Relaxed structures from a DFT study of the aqueous cleavage of the Si-N bond of Si(NHSiH3)(NH2)2-NH2 (a cluster model of silicon nitride) by acid hydrolysis with H3O⁺; 3 further explicit waters

They can include metastable forms and fragments. Learned potentials proposed many of the starting structures.

The reactants' complex (19 H, 4 N, 4 O and 2 Si atoms, charge +1, singlet), relaxed in B3LYP-D4 in a continuum of water:
29
pbc="F F F"
N 1.928 1.758 1.272
Si 0.758 1.074 0.252
N 1.114 0.284 -1.236
N -0.444 2.233 -0.045
Si -0.893 3.602 0.934
N 0.141 -0.325 1.253
O 1.676 -2.588 0.633
O -1.062 -1.281 -2.09
O -2.436 -1.021 0.263
O 0.099 -3.661 -1.338
H 2.52 1.176 1.862
H 2.418 2.607 0.995
H 1.799 -0.474 -1.2
H 1.354 0.896 -2.018
H -1.024 2.083 -0.872
H -1.121 3.198 2.344
H -2.144 4.157 0.365
H 0.153 4.656 0.928
H -0.834 -0.585 0.967
H 0.723 -1.193 1.125
H 1.796 -3.241 1.339
H -0.31 -0.663 -1.877
H 1.117 -3.041 -0.049
H 0.113 -0.116 2.257
H -1.337 -1.079 -2.997
H -2.106 -1.095 -0.665
H -3.026 -0.253 0.262
H -0.38 -2.863 -1.671
H -0.593 -4.245 -0.993

The products' complex (19 H, 4 N, 4 O and 2 Si atoms, charge +1, singlet), relaxed in B3LYP-D4 in a continuum of water:
29
pbc="F F F"
N -2.897 -0.11 0.886
Si -1.394 -0.275 -0.362
N 0.073 -0.549 -1.657
N -0.917 1.365 -0.061
Si 0.042 2.535 -0.909
N 1.674 0.632 2.047
O 2.603 -0.536 -0.196
O -2.543 -0.606 -1.528
O 1.427 -2.948 0.131
O -0.859 -1.515 0.59
H -3.422 -0.99 0.929
H -2.601 0.095 1.845
H 1.017 -0.436 -1.239
H 0.031 0.054 -2.485
H -1.427 1.811 0.702
H -0.09 2.355 -2.378
H -0.442 3.883 -0.527
H 1.491 2.445 -0.589
H 1.596 -0.005 2.843
H 3.513 -0.274 -0.4
H 2.345 -0.064 0.667
H 0.05 -1.509 -2.018
H 0.723 0.899 1.779
H -3.568 0.616 0.616
H 2.026 -2.167 0.028
H -0.039 -2.028 0.389
H -2.263 -0.774 -2.438
H 1.711 -3.382 0.949
H 2.138 1.477 2.388

An intermediate (19 H, 4 N, 4 O and 2 Si atoms, charge +1, singlet), relaxed in B3LYP-D4 in a continuum of water:
29
pbc="F F F"
N 0.787 -0.267 1.453
Si -0.439 0.482 0.098
N 0.936 1.138 -0.757
N -1.297 1.373 1.314
Si -2.603 2.509 1.294
N -1.615 1.166 -1.352
O 2.496 -2.276 0.043
O -0.986 -1.02 -0.339
O 0.067 -3.357 0.633
O 2.023 -0.96 -2.289
H 0.291 -0.81 2.167
H 1.488 -0.906 1.042
H 1.775 1.351 -0.217
H 1.631 -0.173 -1.816
H -0.959 1.224 2.265
H -2.304 3.683 0.431
H -3.861 1.912 0.77
H -2.825 2.967 2.686
H -2.591 0.87 -1.246
H -1.617 2.182 -1.494
H 1.004 -3.144 0.402
H 0.78 1.906 -1.409
H 3.381 -2.659 0.124
H 1.309 0.458 1.957
H 2.447 -1.866 -0.859
H -0.182 -4.088 0.047
H -0.619 -1.845 0.06
H 2.792 -0.612 -2.766
H -1.307 0.759 -2.242

An intermediate (19 H, 4 N, 4 O and 2 Si atoms, charge +1, singlet), relaxed in B3LYP-D4 in a continuum of water:
29
pbc="F F F"
N 1.051 -0.01 -1.276
Si 0.397 0.978 0.016
N 0.328 2.687 -0.014
N -1.425 0.846 -0.749
Si -2.8 1.145 0.381
N 2.209 1.069 0.834
O -1.873 -1.994 -1.289
O 1.393 -1.965 2.103
O -0.181 0.154 1.342
O 0.726 -2.642 -0.478
H 0.534 -0.026 -2.155
H 2.038 0.116 -1.5
H -0.417 3.22 -0.451
H 1.092 3.289 0.278
H -1.541 -0.134 -1.083
H -3.117 -0.123 1.06
H -2.431 2.21 1.332
H -3.947 1.584 -0.447
H 2.902 1.555 0.254
H 2.592 0.138 1.031
H 1.261 -3.245 -1.016
H -0.998 -2.37 -1.042
H 2.184 1.561 1.733
H 1.202 -2.389 1.232
H 1.014 -2.558 2.768
H 0.382 -0.55 1.742
H -2.006 -2.26 -2.211
H -1.508 1.432 -1.588
H 0.938 -1.716 -0.806

An intermediate (19 H, 4 N, 4 O and 2 Si atoms, charge +1, singlet), relaxed in B3LYP-D4 in a continuum of water:
29
pbc="F F F"
N -1.517 0.392 0.484
Si -0.21 0.317 -0.668
N 1.425 0.532 -0.112
N -0.509 -0.093 -2.322
Si 0.103 -1.406 -3.268
N -0.398 2.243 -0.991
O 1.618 0.323 2.707
O 1.04 -2.209 1.993
O 0.03 -1.573 -0.271
O -0.915 1.396 3.06
H -1.945 -0.493 0.752
H -2.264 1.058 0.288
H 1.905 1.39 -0.38
H 2.061 -0.249 -0.271
H -1 0.61 -2.875
H -0.122 -1.068 -4.696
H -0.578 -2.698 -2.987
H 1.556 -1.617 -3.043
H 0.279 2.587 -1.681
H -1.325 2.504 -1.347
H 1.594 0.502 1.729
H 0.384 -2.619 2.578
H 0.765 0.707 3.015
H -0.254 2.796 -0.138
H 1.255 -1.325 2.403
H 0.424 -1.847 0.643
H -0.748 -2.138 -0.413
H -1.132 1.042 2.154
H -1.521 0.935 3.66

An intermediate (19 H, 4 N, 4 O and 2 Si atoms, charge +1, singlet), relaxed in B3LYP-D4 in a continuum of water:
29
pbc="F F F"
N -1.28 0.957 0.945
Si -0.231 -0.464 0.954
N -0.005 -1.428 2.361
N 0.348 -1.029 -0.646
Si 1.999 -1.616 -0.796
N -1.955 -1.541 0.617
O 0.276 1.094 -2.252
O 1.262 0.444 1.129
O 1.788 2.393 -0.64
O -2.049 1.83 -1.538
H -2.192 0.854 1.39
H -0.84 1.792 1.333
H -0.63 -2.16 2.683
H 0.85 -1.388 2.906
H -0.291 -1.661 -1.132
H 2.493 -2.286 0.43
H 2.928 -0.519 -1.152
H 1.999 -2.604 -1.906
H -2.451 -1.234 -0.225
H -1.775 -2.543 0.502
H -0.671 1.473 -2.092
H 1.668 1.698 0.069
H 0.291 0.225 -1.668
H -2.624 -1.457 1.39
H 1.46 0.747 2.026
H 0.916 1.712 -1.739
H 2.733 2.384 -0.86
H -1.825 1.539 -0.594
H -2.192 2.788 -1.493
